Relaxed structures: Fm-3m Pd(110) on C2/m Al2O3(100)

6 cells of Pd(110) on 4 of Al2O3(100), with [1-10] along [001]; the film is strained by +1.8% and −0.7% in the plane and −0.1% along its normal. The learned potential PET-MAD placed the film on the substrate, for up to three pairs of terminations. DFT then relaxed up to 6 Å on each side of the interface, with the rest of the substrate held and the rest of the film rigid, and the same atoms of each slab alone.

The interface (Al64O96Pd54), relaxed in r2SCAN+rVV10:
214
Lattice="0 5.6097 0 -11.6114 0 0 0 0 48" pbc="T T F"
O -10.16 1.139 7.035
O -7.257 1.139 7.035
O -4.354 1.139 7.035
O -1.451 1.139 7.035
O -10.161 4.311 7.06
O -7.258 4.311 7.06
O -4.355 4.311 7.06
O -1.452 4.311 7.06
Al -8.708 5.534 7.293
Al -5.805 5.534 7.293
Al -2.902 5.534 7.293
Al 0 5.534 7.293
Al -10.159 2.719 7.873
Al -7.256 2.719 7.873
Al -4.354 2.719 7.873
Al -1.451 2.719 7.873
O -8.708 2.703 8.889
O -5.805 2.703 8.889
O -2.902 2.703 8.889
O 0.001 2.703 8.889
O -8.708 5.559 9.112
O -5.805 5.559 9.112
O -2.902 5.559 9.112
O 0.001 5.559 9.112
Al -10.159 5.522 10.079
Al -7.256 5.522 10.079
Al -4.354 5.522 10.079
Al -1.451 5.522 10.079
Al -8.708 2.798 10.77
Al -5.805 2.798 10.77
Al -2.902 2.798 10.77
Al 0.001 2.798 10.77
O -10.159 3.965 10.863
O -7.256 3.965 10.863
O -4.354 3.965 10.863
O -1.451 3.965 10.863
O -10.159 1.454 10.968
O -7.256 1.454 10.968
O -4.353 1.454 10.968
O -1.451 1.454 10.968
O -8.709 2.636 12.716
O -5.806 2.636 12.716
O -2.903 2.636 12.716
O 0 2.636 12.716
O -8.709 0.106 12.844
O -5.806 0.106 12.844
O -2.903 0.106 12.844
O 0 0.106 12.844
Al -10.16 1.284 12.886
Al -7.257 1.284 12.886
Al -4.354 1.284 12.886
Al -1.451 1.284 12.886
Al -8.709 4.162 13.654
Al -5.806 4.162 13.654
Al -2.903 4.162 13.654
Al 0 4.162 13.654
O -10.16 4.113 14.636
O -7.257 4.113 14.636
O -4.354 4.113 14.636
O -1.451 4.113 14.636
O -10.16 1.406 14.745
O -7.257 1.406 14.745
O -4.354 1.406 14.745
O -1.451 1.406 14.745
Al -8.709 1.357 15.727
Al -5.806 1.357 15.727
Al -2.903 1.357 15.727
Al 0 1.357 15.727
Al -10.16 4.235 16.495
Al -7.257 4.235 16.495
Al -4.354 4.235 16.495
Al -1.451 4.235 16.495
O -8.709 5.413 16.537
O -5.806 5.413 16.537
O -2.903 5.413 16.537
O 0 5.413 16.537
O -8.709 2.883 16.665
O -5.806 2.883 16.665
O -2.903 2.883 16.665
O 0 2.883 16.665
O -10.16 4.061 18.418
O -7.257 4.061 18.418
O -4.354 4.061 18.418
O -1.451 4.061 18.418
O -10.16 1.531 18.546
O -7.257 1.531 18.546
O -4.354 1.531 18.546
O -1.451 1.531 18.546
Al -8.709 2.709 18.588
Al -5.806 2.709 18.588
Al -2.903 2.709 18.588
Al 0 2.709 18.588
Al -10.16 5.587 19.356
Al -7.257 5.587 19.356
Al -4.354 5.587 19.356
Al -1.451 5.587 19.356
O -8.709 5.538 20.338
O -5.806 5.538 20.338
O -2.903 5.538 20.338
O 0 5.538 20.338
O -8.709 2.831 20.447
O -5.806 2.831 20.447
O -2.903 2.831 20.447
O 0 2.831 20.447
Al -10.16 2.782 21.428
Al -7.257 2.782 21.428
Al -4.354 2.782 21.428
Al -1.451 2.782 21.428
Al -8.709 0.05 22.196
Al -5.806 0.05 22.196
Al -2.903 0.05 22.196
Al 0 0.05 22.196
O -10.16 1.228 22.238
O -7.257 1.228 22.238
O -4.354 1.228 22.238
O -1.451 1.228 22.238
O -10.16 4.308 22.366
O -7.257 4.308 22.366
O -4.354 4.308 22.366
O -1.451 4.308 22.366
O -8.708 5.485 24.128
O -5.8 5.485 24.122
O -2.902 5.486 24.126
O -0.005 5.485 24.123
O -8.708 2.959 24.245
O -5.801 2.961 24.235
O -2.903 2.965 24.243
O -0.004 2.961 24.235
Al -10.159 4.132 24.305
Al -7.258 4.133 24.305
Al -4.357 4.136 24.298
Al -1.448 4.136 24.299
Al -5.805 1.409 25.039
Al -2.902 1.41 25.04
Al -0.001 1.409 25.04
Al -8.708 1.407 25.059
O -10.171 1.375 26.017
O -7.245 1.375 26.018
O -4.352 1.376 26.02
O -1.453 1.376 26.021
O -10.168 4.234 26.171
O -7.249 4.234 26.171
O -4.356 4.235 26.175
O -1.45 4.235 26.175
Al -11.608 4.214 27.174
Al -8.709 4.215 27.167
Al -5.808 4.214 27.173
Al -2.902 4.214 27.154
Al -10.13 1.402 27.873
Al -7.289 1.402 27.876
Al -4.371 1.402 27.862
Al -1.432 1.401 27.866
O -8.708 2.64 27.95
O -8.708 0.167 27.979
O -5.787 0.163 28.026
O -2.904 0.17 28.005
O -0.017 0.163 28.026
O -5.786 2.643 27.999
O -2.904 2.637 27.981
O -0.018 2.643 27.999
Pd -10.623 2.806 30.18
Pd -6.739 2.805 30.182
Pd -2.872 2.799 30.238
Pd -10.627 5.598 30.184
Pd -6.734 5.599 30.187
Pd -2.872 5.605 30.247
Pd -8.683 1.398 31.465
Pd -4.833 1.399 31.487
Pd -0.913 1.399 31.49
Pd -8.682 4.202 31.466
Pd -4.822 4.201 31.512
Pd -0.925 4.201 31.513
Pd -10.599 2.799 32.873
Pd -6.761 2.798 32.87
Pd -2.873 2.795 32.855
Pd -10.598 5.606 32.873
Pd -6.762 5.606 32.869
Pd -2.873 5.609 32.857
Pd -8.679 1.398 34.229
Pd -4.811 1.397 34.23
Pd -0.938 1.397 34.232
Pd -8.679 4.202 34.23
Pd -4.811 4.202 34.236
Pd -0.938 4.202 34.237
Pd -10.615 2.8 35.604
Pd -6.744 2.8 35.604
Pd -2.874 2.8 35.604
Pd -10.615 5.605 35.604
Pd -6.744 5.605 35.604
Pd -2.874 5.605 35.604
Pd -8.678 1.398 36.945
Pd -4.808 1.398 36.945
Pd -0.938 1.398 36.945
Pd -8.678 4.203 36.945
Pd -4.808 4.203 36.945
Pd -0.938 4.203 36.945
Pd -10.613 2.802 38.313
Pd -6.743 2.802 38.313
Pd -2.872 2.802 38.313
Pd -10.613 5.607 38.313
Pd -6.743 5.607 38.313
Pd -2.872 5.607 38.313
Pd -8.677 1.397 39.722
Pd -4.807 1.397 39.722
Pd -0.936 1.397 39.722
Pd -8.677 4.202 39.722
Pd -4.807 4.202 39.722
Pd -0.936 4.202 39.722
Pd -10.612 2.798 40.982
Pd -6.742 2.798 40.982
Pd -2.871 2.798 40.982
Pd -10.612 5.603 40.982
Pd -6.742 5.603 40.982
Pd -2.871 5.603 40.982

The strained slab of Fm-3m Pd(110) alone (Pd54), relaxed in r2SCAN+rVV10:
54
Lattice="0 5.6097 0 -11.6114 0 0 0 0 24" pbc="T T F"
Pd -10.613 2.798 6.622
Pd -6.742 2.798 6.622
Pd -2.87 2.798 6.622
Pd -10.612 5.603 6.622
Pd -6.742 5.602 6.622
Pd -2.871 5.603 6.622
Pd -8.678 1.396 7.861
Pd -4.807 1.396 7.861
Pd -0.936 1.396 7.862
Pd -8.678 4.201 7.863
Pd -4.807 4.201 7.862
Pd -0.936 4.201 7.863
Pd -10.613 2.8 9.282
Pd -6.742 2.799 9.281
Pd -2.872 2.799 9.282
Pd -10.613 5.605 9.282
Pd -6.742 5.604 9.282
Pd -2.873 5.604 9.282
Pd -8.678 1.398 10.633
Pd -4.808 1.398 10.633
Pd -0.937 1.398 10.633
Pd -8.678 4.203 10.634
Pd -4.808 4.203 10.633
Pd -0.937 4.203 10.634
Pd -10.613 2.801 12.009
Pd -6.743 2.801 12.009
Pd -2.872 2.801 12.009
Pd -10.613 5.606 12.009
Pd -6.743 5.606 12.009
Pd -2.872 5.606 12.009
Pd -8.677 1.399 13.35
Pd -4.806 1.399 13.35
Pd -0.936 1.399 13.35
Pd -8.677 4.204 13.35
Pd -4.806 4.204 13.35
Pd -0.936 4.204 13.35
Pd -10.612 2.803 14.718
Pd -6.741 2.803 14.718
Pd -2.871 2.803 14.718
Pd -10.612 5.608 14.718
Pd -6.741 5.608 14.718
Pd -2.871 5.608 14.718
Pd -8.676 1.398 16.127
Pd -4.805 1.398 16.127
Pd -0.935 1.398 16.127
Pd -8.676 4.203 16.127
Pd -4.805 4.203 16.127
Pd -0.935 4.203 16.127
Pd -10.611 2.799 17.387
Pd -6.74 2.799 17.387
Pd -2.87 2.799 17.387
Pd -10.611 5.604 17.387
Pd -6.74 5.604 17.387
Pd -2.87 5.604 17.387
